Relaxed surfaces of TiNb4V3O10 (C2/c)

Miller indices refer to the conventional cell with roughly a = 14.5 Å, b = 5.0 Å, c = 11.3 Å, beta = 104.9°. A slab's termination, or an adsorbate's site, needn't be the most stable one. Unless it was free, the lattice is the bulk crystal's, which may come from another functional.

A (001) slab (16 Nb, 40 O, 4 Ti and 12 V atoms), relaxed in r2SCAN+U:
72
Lattice="5.0252 0 0 0 14.5397 0 0 0 25.6848" pbc="T T F"
V 1.281 3.654 7.652
V 3.75 7.974 7.69
V 3.814 13.817 7.703
O 4.634 0.688 8.839
O 2.086 2.219 8.785
O 4.679 3.614 8.795
O 2.098 5.071 8.785
O 4.582 6.566 8.819
O 2.165 7.98 8.848
O 4.599 9.396 8.78
O 4.633 12.426 8.808
O 2.154 13.807 8.798
O 2.155 10.879 8.896
Nb 0.454 10.916 10.039
Nb 2.939 0.728 10.113
Nb 2.962 3.646 10.101
Nb 0.44 5.098 10.113
Ti 2.955 6.549 10.124
Nb 0.447 7.99 10.114
Nb 2.958 12.335 10.127
Ti 0.466 13.82 10.118
Nb 0.455 2.155 10.162
Nb 2.969 9.455 10.181
O 2.173 2.198 11.405
O 2.152 5.152 11.428
O 4.707 9.476 11.387
O 4.682 12.419 11.421
O 4.582 0.714 11.466
O 4.584 3.647 11.475
O 4.636 6.496 11.453
O 2.073 7.97 11.475
O 2.043 10.916 11.474
O 2.127 13.771 11.452
V 3.778 2.18 12.847
V 3.759 5.104 12.848
V 1.267 6.528 12.835
V 1.248 9.452 12.836
V 3.788 13.794 12.832
V 1.238 12.378 12.85
O 2.983 0.716 14.209
O 2.953 3.662 14.208
O 0.389 5.135 14.23
O 0.442 7.984 14.208
O 0.444 10.918 14.217
O 2.898 12.4 14.231
O 0.319 2.156 14.296
O 2.874 6.479 14.255
O 2.853 9.433 14.278
O 0.344 13.752 14.262
Nb 2.057 2.176 15.502
Nb 4.57 9.477 15.521
Nb 4.571 0.716 15.644
Nb 4.579 3.642 15.569
Ti 2.071 5.082 15.56
Nb 4.586 6.534 15.57
Nb 2.064 7.986 15.582
Nb 2.087 10.904 15.57
Ti 4.56 12.351 15.564
Nb 2.068 13.836 15.556
O 2.871 0.752 16.787
O 2.86 3.651 16.835
O 0.392 10.944 16.843
O 0.427 2.235 16.903
O 0.443 5.066 16.864
O 2.928 6.561 16.898
O 0.347 8.018 16.887
O 2.94 9.412 16.898
O 2.872 12.364 16.885
O 0.393 13.745 16.875
V 1.276 3.657 17.993
V 3.746 7.977 18.031
V 1.212 12.354 17.98

A (001) slab (16 Nb, 40 O, 4 Ti and 12 V atoms), relaxed in r2SCAN+U with the first 36 atoms held:
72
Lattice="5.0252 0 0 0 14.5397 0 0 0 24.3092" pbc="T T F"
O 2.837 3.661 10.018
O 2.862 6.604 10.045
O 0.324 10.93 10.018
O 0.349 13.873 10.045
O 2.9 0.689 10.077
O 0.442 2.158 10.094
O 0.458 5.102 10.099
O 0.388 7.959 10.077
O 2.955 9.428 10.094
O 2.971 12.372 10.099
V 1.241 0.708 11.459
V 1.256 3.635 11.467
V 1.271 6.562 11.475
V 3.754 7.978 11.459
V 3.769 10.905 11.467
V 3.784 13.831 11.475
O 2.054 2.168 12.835
O 2.071 5.112 12.839
O 4.567 9.438 12.835
O 4.583 12.382 12.839
O 4.676 0.666 12.889
O 4.701 3.609 12.916
O 4.638 6.58 12.857
O 2.163 7.936 12.889
O 2.189 10.879 12.916
O 2.125 13.85 12.857
Nb 2.969 3.649 14.129
Nb 0.457 10.918 14.129
Nb 2.953 0.731 14.182
Nb 0.457 2.167 14.249
Nb 0.441 5.085 14.196
Ti 2.97 6.543 14.189
Nb 0.441 8.001 14.182
Nb 2.969 9.437 14.249
Nb 2.953 12.354 14.196
Ti 0.457 13.813 14.189
O 2.902 0.721 7.586
O 0.362 2.162 7.62
O 2.93 3.602 7.551
O 0.378 5.108 7.576
O 2.884 6.592 7.576
O 0.39 7.991 7.586
O 2.874 9.432 7.62
O 0.418 10.872 7.551
O 2.891 12.378 7.576
O 0.371 13.862 7.576
Ti 4.569 0.754 8.64
Ti 2.056 8.024 8.64
Nb 2.071 2.196 8.714
Nb 2.104 5.072 8.698
Nb 4.547 6.514 8.713
Nb 4.583 9.466 8.714
Nb 4.616 12.342 8.698
Nb 2.035 13.784 8.713
Nb 4.595 3.668 8.785
Nb 2.082 10.938 8.785
O 2.183 2.207 15.485
O 2.18 5.153 15.473
O 4.644 6.493 15.514
O 4.696 9.477 15.485
O 4.692 12.422 15.473
O 2.131 13.763 15.514
O 4.572 0.736 15.56
O 4.558 3.629 15.55
O 2.059 8.006 15.56
O 2.045 10.898 15.55
V 3.677 2.194 16.899
V 3.707 5.2 16.932
V 1.165 9.464 16.899
V 1.195 12.47 16.932
V 1.214 6.597 16.968
V 3.727 13.867 16.968

A (001) slab (16 Nb, 40 O, 4 Ti and 12 V atoms), relaxed in r2SCAN+U with the first 36 atoms held:
72
Lattice="5.0252 0 0 0 14.5397 0 0 0 24.3092" pbc="T T F"
O 2.837 3.661 10.018
O 2.862 6.604 10.045
O 0.324 10.93 10.018
O 0.349 13.873 10.045
O 2.9 0.689 10.077
O 0.442 2.158 10.094
O 0.458 5.102 10.099
O 0.388 7.959 10.077
O 2.955 9.428 10.094
O 2.971 12.372 10.099
V 1.241 0.708 11.459
V 1.256 3.635 11.467
V 1.271 6.562 11.475
V 3.754 7.978 11.459
V 3.769 10.905 11.467
V 3.784 13.831 11.475
O 2.054 2.168 12.835
O 2.071 5.112 12.839
O 4.567 9.438 12.835
O 4.583 12.382 12.839
O 4.676 0.666 12.889
O 4.701 3.609 12.916
O 4.638 6.58 12.857
O 2.163 7.936 12.889
O 2.189 10.879 12.916
O 2.125 13.85 12.857
Nb 2.969 3.649 14.129
Nb 0.457 10.918 14.129
Nb 2.953 0.731 14.182
Nb 0.457 2.167 14.249
Nb 0.441 5.085 14.196
Ti 2.97 6.543 14.189
Nb 0.441 8.001 14.182
Nb 2.969 9.437 14.249
Nb 2.953 12.354 14.196
Ti 0.457 13.813 14.189
O 2.905 0.719 7.59
O 0.362 2.163 7.621
O 2.929 3.603 7.553
O 0.378 5.108 7.577
O 2.886 6.593 7.579
O 0.392 7.989 7.59
O 2.875 9.433 7.621
O 0.416 10.873 7.553
O 2.89 12.377 7.577
O 0.373 13.863 7.579
Ti 4.57 0.755 8.645
Ti 2.057 8.025 8.645
Nb 2.07 2.196 8.716
Nb 2.103 5.072 8.699
Nb 4.548 6.515 8.717
Nb 4.583 9.466 8.716
Nb 4.616 12.342 8.699
Nb 2.035 13.784 8.717
Nb 4.594 3.668 8.786
Nb 2.081 10.938 8.786
O 4.584 0.703 15.522
O 2.184 2.209 15.477
O 4.571 3.631 15.546
O 2.173 5.15 15.47
O 4.658 6.486 15.538
O 2.071 7.973 15.522
O 4.696 9.479 15.477
O 2.059 10.9 15.546
O 4.686 12.42 15.47
O 2.145 13.756 15.538
V 3.634 5.167 16.939
V 1.121 12.437 16.939
V 3.635 2.322 16.955
V 1.269 6.723 16.954
V 1.122 9.592 16.955
V 3.782 13.993 16.954

A (10-1) slab (32 Nb, 80 O, 8 Ti and 24 V atoms), relaxed in r2SCAN+U with the first 72 atoms held:
144
Lattice="5.0252 0 0 0 15.9328 0 0 0 33.6636" pbc="T T F"
Ti 0.457 1.33 12.366
O 4.583 3.297 12.374
V 3.769 5.313 12.366
O 2.955 7.329 12.359
Ti 2.055 9.296 12.366
O 2.955 11.263 12.374
V 3.769 13.279 12.366
O 4.583 15.296 12.359
Nb 2.953 0.27 13.368
O 2.125 2.213 13.364
O 0.324 6.284 13.441
Nb 4.585 8.237 13.368
O 0.388 10.179 13.364
O 2.189 14.251 13.441
O 4.676 1.201 14.268
Nb 2.056 7.143 14.3
O 2.862 9.168 14.268
Nb 0.457 15.109 14.3
V 3.784 3.171 14.361
O 2.971 5.177 14.367
V 3.754 11.138 14.361
O 4.567 13.143 14.367
O 2.054 0.142 15.334
V 1.241 2.148 15.34
O 0.458 8.108 15.334
V 1.271 10.114 15.34
O 0.349 4.118 15.433
Nb 4.569 6.143 15.4
O 2.163 12.084 15.433
Nb 2.969 14.109 15.4
O 2.9 3.106 16.336
Nb 2.072 5.049 16.333
O 2.837 7.001 16.26
O 4.638 11.073 16.336
Nb 0.441 13.015 16.333
O 4.701 14.967 16.26
V 1.256 0.006 17.335
O 0.442 2.022 17.327
Ti 4.568 3.989 17.335
O 0.442 5.956 17.342
V 1.256 7.972 17.335
O 2.071 9.989 17.327
Ti 2.97 11.956 17.335
O 2.071 13.923 17.342
Nb 2.072 2.93 18.336
O 2.9 4.872 18.333
Nb 0.441 10.896 18.336
O 4.638 12.838 18.333
O 2.837 0.977 18.41
O 4.701 8.944 18.41
O 0.349 3.861 19.236
O 2.163 11.827 19.236
Nb 4.569 1.836 19.269
V 1.241 5.831 19.329
O 2.054 7.836 19.336
Nb 2.969 9.802 19.269
V 1.271 13.797 19.329
O 0.458 15.803 19.336
O 2.971 2.801 20.302
V 3.784 4.807 20.309
O 4.567 10.768 20.302
V 3.754 12.773 20.309
Nb 2.056 0.836 20.369
O 4.676 6.777 20.401
Nb 0.457 8.802 20.369
O 2.862 14.743 20.401
O 0.324 1.694 21.228
O 2.189 9.66 21.228
O 2.125 5.766 21.305
Nb 2.953 7.708 21.301
O 0.388 13.732 21.305
Nb 4.585 15.675 21.301
O 0.416 0.667 7.394
O 1.932 4.829 7.441
O 2.097 8.633 7.394
O 0.581 12.796 7.441
V 1.011 2.552 7.491
V 1.502 10.518 7.491
Ti 2.961 6.929 7.563
Ti 4.577 14.896 7.563
O 4.636 3.66 8.454
Nb 0.387 5.604 8.466
O 4.643 7.511 8.488
O 2.902 11.626 8.454
Nb 2.126 13.57 8.466
O 2.895 15.477 8.488
V 1.272 0.529 9.341
O 2.025 2.548 9.337
Nb 2.912 4.524 9.323
V 1.241 8.496 9.341
O 0.488 10.515 9.337
Nb 4.626 12.491 9.323
O 2.094 6.545 9.374
O 0.419 14.511 9.374
Nb 0.432 3.48 10.436
O 4.519 5.435 10.384
V 3.741 7.453 10.39
Nb 2.081 11.446 10.436
O 3.019 13.401 10.384
V 3.797 15.419 10.39
O 4.671 1.46 10.459
O 2.867 9.427 10.459
O 2.173 4.338 11.293
O 0.34 12.305 11.293
O 2.122 0.452 11.361
Nb 2.946 2.391 11.354
O 0.39 8.419 11.361
Nb 4.592 10.357 11.354
O 2.96 0.641 22.316
V 3.759 2.655 22.293
O 4.555 4.673 22.294
Ti 0.431 6.647 22.307
O 4.578 8.607 22.316
V 3.779 10.622 22.293
O 2.983 12.64 22.294
Ti 2.081 14.613 22.307
O 2.115 3.634 23.327
Nb 2.913 5.579 23.292
O 2.091 7.519 23.31
O 0.398 11.601 23.327
Nb 4.625 13.546 23.292
O 0.422 15.486 23.31
Nb 0.387 4.498 24.24
O 4.625 6.491 24.222
Nb 2.126 12.464 24.24
O 2.913 14.457 24.222
O 4.543 2.493 24.271
O 2.994 10.46 24.271
V 3.769 0.496 24.354
V 3.768 8.463 24.354
Nb 2.808 3.426 25.239
O 2.001 5.402 25.208
Nb 4.73 11.393 25.239
O 0.512 13.368 25.208
O 2.153 1.471 25.29
V 1.223 7.464 25.251
O 0.36 9.437 25.29
V 1.29 15.431 25.251
Nb 0.437 2.381 26.149
Nb 2.075 10.347 26.149
O 4.864 0.51 26.176
O 2.674 8.476 26.176
O 4.487 4.049 26.275
O 3.051 12.015 26.275

A (100) slab (16 Nb, 40 O, 4 Ti and 12 V atoms), relaxed in r2SCAN+U with the first 26 atoms held:
72
Lattice="5.0252 0 0 0 11.2711 0 0 0 28.4309" pbc="T T F"
V 3.769 0.931 11.912
V 1.256 6.567 11.912
O 2.837 5.16 12.262
O 2.189 10.796 12.262
Nb 4.569 3.998 12.613
Nb 0.457 9.633 12.613
O 2.971 2.631 12.977
O 2.054 8.267 12.977
O 0.442 5.622 13.694
O 4.583 11.257 13.694
Nb 2.072 4.304 14.017
Nb 2.953 9.939 14.017
O 0.349 3.071 14.414
O 4.676 8.706 14.414
V 3.784 1.679 14.742
V 1.241 7.314 14.742
O 2.125 0.348 15.117
O 2.9 5.984 15.117
Ti 4.568 4.687 15.424
Ti 0.457 10.322 15.424
O 2.9 3.39 15.732
O 2.125 9.026 15.732
V 1.241 2.059 16.107
V 3.784 7.695 16.107
O 4.676 0.667 16.435
O 0.349 6.303 16.435
O 2.606 1.135 7.501
O 2.419 6.771 7.501
V 3.946 5.52 7.938
V 1.078 11.155 7.938
O 0.429 4.079 8.165
O 4.596 9.715 8.165
Ti 1.92 2.621 8.401
Ti 3.105 8.256 8.401
O 0.223 1.507 8.786
O 4.803 7.143 8.786
V 3.655 0.157 9.019
V 1.37 5.792 9.019
O 2.939 4.298 9.271
O 2.086 9.933 9.271
Nb 4.629 3.148 9.826
Nb 0.396 8.783 9.826
O 2.968 1.865 10.166
O 2.057 7.501 10.166
O 0.468 4.839 10.843
O 4.558 10.474 10.843
Nb 2.068 3.494 11.208
Nb 2.957 9.129 11.208
O 0.336 2.343 11.579
O 4.689 7.978 11.579
Nb 2.067 5.07 16.83
Nb 2.958 10.706 16.83
O 0.44 3.752 17.155
O 4.586 9.388 17.155
O 2.055 1.118 17.896
O 2.97 6.754 17.896
Nb 4.567 5.372 18.211
Nb 0.458 11.007 18.211
O 2.828 4.203 18.586
O 2.197 9.839 18.586
V 1.236 2.848 19.021
V 3.789 8.484 19.021
O 4.721 1.364 19.329
O 0.304 6.999 19.329
Nb 2.973 0.209 19.646
Nb 2.052 5.845 19.646
O 0.404 4.529 20.003
O 4.621 10.165 20.003
O 1.939 1.748 20.667
O 3.086 7.383 20.667
Nb 0.571 0.436 20.931
Nb 4.455 6.071 20.931

A (201) slab (32 Nb, 80 O, 8 Ti and 24 V atoms), relaxed in r2SCAN+U:
144
Lattice="5.0252 0 0 0 29.8115 0 0 0 25.9366" pbc="T T F"
Nb 2.986 28.362 7.456
O 1.982 0.428 7.565
V 1.077 2.537 7.756
O 0.377 4.398 7.806
Nb 4.624 6.192 8.174
O 0.645 8.153 8.163
O 3.048 23.342 8.243
V 3.883 25.307 8.215
V 1.52 10.358 8.302
O 2.224 12.201 8.342
O 4.468 27.307 8.376
O 2.001 15.845 8.507
Nb 0.419 29.207 8.494
O 4.664 1.378 8.595
Nb 3.005 13.978 8.748
O 2.855 5.541 8.927
O 0.147 20.595 8.898
Ti 4.37 22.271 9.131
Ti 2.181 7.427 9.184
O 2.943 9.284 9.233
O 0.349 24.078 9.159
O 2.178 28.387 9.341
O 4.797 13.517 9.368
Nb 2.939 0.535 9.49
Nb 0.377 15.464 9.545
O 2.053 2.482 9.619
V 1.285 4.47 9.745
O 4.557 17.361 9.7
V 3.769 19.423 9.79
O 0.518 6.433 10.038
O 2.847 21.411 9.97
Nb 2.091 23.355 10.045
Nb 4.683 8.428 10.067
O 0.534 10.402 10.157
O 2.968 25.3 10.185
V 1.303 12.407 10.269
V 3.734 27.319 10.335
O 2 14.393 10.539
Nb 2.909 16.368 10.51
O 4.548 29.313 10.458
Nb 0.431 1.472 10.574
O 4.643 3.472 10.745
O 2.082 18.377 10.69
V 1.194 20.353 10.705
V 3.81 5.452 10.818
O 0.445 22.345 10.947
O 3.055 7.441 11.042
Nb 2.122 9.392 11.216
Nb 4.565 24.282 11.161
O 2.884 11.357 11.323
O 0.306 26.249 11.29
O 2.159 0.584 11.51
O 4.63 15.484 11.508
Ti 2.98 2.486 11.629
Ti 0.416 17.39 11.615
O 2.185 4.386 11.741
O 4.626 19.29 11.725
O 0.371 8.532 12.044
O 2.812 23.451 11.993
Nb 4.619 10.492 12.177
Nb 2.038 25.401 12.158
O 0.493 12.423 12.331
O 2.937 27.339 12.356
O 4.641 1.487 12.519
V 1.242 14.417 12.494
O 2.111 16.388 12.477
V 3.749 29.323 12.459
Nb 0.456 3.488 12.685
Nb 2.904 18.384 12.653
O 4.587 5.456 12.822
O 1.999 20.348 12.772
V 1.214 22.341 12.923
V 3.813 7.479 13.014
O 0.44 24.364 13.115
O 3.027 9.472 13.165
Nb 2.122 11.436 13.284
Nb 4.571 26.332 13.253
V 3.784 15.403 13.444
O 0.385 28.333 13.418
V 1.277 0.498 13.478
O 2.915 13.433 13.461
O 2.089 2.481 13.582
O 4.533 17.397 13.606
Nb 2.988 4.419 13.779
Nb 0.407 19.328 13.76
O 2.215 6.369 13.944
O 4.655 21.288 13.893
O 0.401 10.53 14.212
O 2.841 25.434 14.196
Ti 4.611 12.43 14.322
Ti 2.046 27.334 14.308
O 0.396 14.336 14.43
O 2.867 29.236 14.427
O 4.72 3.571 14.647
O 2.142 18.464 14.614
Nb 2.904 20.429 14.721
Nb 0.461 5.538 14.776
O 1.971 22.379 14.895
O 4.581 7.475 14.99
V 1.216 24.368 15.119
V 3.833 9.467 15.232
O 2.945 11.443 15.247
O 0.383 26.348 15.192
Nb 2.118 13.452 15.428
O 3.026 15.426 15.4
Nb 4.595 28.348 15.363
O 0.478 0.507 15.479
V 1.293 2.501 15.603
V 3.724 17.413 15.668
O 2.058 4.52 15.752
O 4.492 19.418 15.78
Nb 2.935 6.465 15.892
Nb 0.343 21.393 15.87
O 4.508 23.387 15.899
O 2.179 8.409 15.967
V 1.257 10.397 16.147
O 0.469 12.458 16.237
V 3.742 25.35 16.192
O 2.973 27.338 16.318
Nb 4.649 14.356 16.393
Nb 2.088 29.285 16.447
O 2.848 1.433 16.596
O 0.228 16.303 16.572
O 2.083 20.537 16.704
O 4.677 5.742 16.778
Ti 0.656 7.549 16.806
Ti 2.845 22.393 16.753
O 4.879 9.225 17.039
O 2.171 24.279 17.01
Nb 2.021 15.841 17.19
O 0.362 28.442 17.342
Nb 4.607 0.613 17.443
O 3.025 13.974 17.43
O 0.558 2.513 17.561
O 2.801 17.619 17.595
V 3.505 19.461 17.635
V 1.144 4.513 17.722
O 1.978 6.478 17.694
O 4.381 21.668 17.774
Nb 0.402 23.628 17.763
O 4.649 25.422 18.131
V 3.949 27.283 18.181
O 3.045 29.392 18.372
Nb 2.041 1.458 18.481
